Relaxed structures: P-3m1 CaMg2As2(0001) on R-3m Bi2Te2Se(0001)

1 cell of CaMg2As2(0001) on 1 of Bi2Te2Se(0001), with [1-210] along [1-210]; the film is strained by −0.7% and −0.7% in the plane and +0.4% along its normal. The learned potential PET-MAD placed the film on the substrate, for up to three pairs of terminations. DFT then relaxed up to 6 Å on each side of the interface, with the rest of the substrate held and the rest of the film rigid, and the same atoms of each slab alone.

The interface (6 As, 6 Bi, 3 Ca, 6 Mg, 3 Se and 6 Te atoms), relaxed in r2SCAN+rVV10:
30
Lattice="4.3063 0 0 -2.1532 3.7294 0 0 0 64" pbc="T T F"
Te 0.008 0.005 7.031
Bi 2.159 1.248 8.786
Se 0.005 2.49 10.637
Bi 0 0 12.473
Te 2.153 1.243 14.232
Te 0 2.486 17.337
Bi 0 0 19.095
Se 2.153 1.243 20.942
Bi 0 2.486 22.788
Te 0 0 24.547
Te 2.153 1.243 27.651
Bi 0 2.486 29.41
Se 2.151 3.729 31.271
Bi 2.149 1.242 33.084
Te -0.008 2.487 34.835
Mg -0.021 2.49 37.802
As 4.285 0.004 38.525
Ca 2.131 1.247 40.307
As -0.023 2.49 42.098
Mg 4.283 0.004 42.913
Mg -0.023 2.49 44.815
As 4.283 0.004 45.64
Ca 2.13 1.247 47.427
As -0.023 2.49 49.214
Mg 4.283 0.004 50.039
Mg -0.023 2.49 51.941
As 4.284 0.004 52.766
Ca 2.128 1.252 54.523
As -0.027 2.49 56.363
Mg 4.278 0.003 57

The strained slab of P-3m1 CaMg2As2(0001) alone (6 As, 3 Ca and 6 Mg atoms), relaxed in r2SCAN+rVV10:
15
Lattice="4.3063 0 0 -2.1532 3.7294 0 0 0 33.6" pbc="T T F"
Mg -0.025 2.491 7.228
As 4.283 0.003 7.866
Ca 2.13 1.244 9.704
As -0.022 2.486 11.463
Mg 4.284 0.001 12.286
Mg -0.022 2.487 14.188
As 4.284 0.001 15.012
Ca 2.131 1.244 16.799
As -0.022 2.487 18.586
Mg 4.284 0.001 19.411
Mg -0.022 2.487 21.313
As 4.285 0.001 22.138
Ca 2.129 1.249 23.896
As -0.026 2.487 25.736
Mg 4.279 0.001 26.372
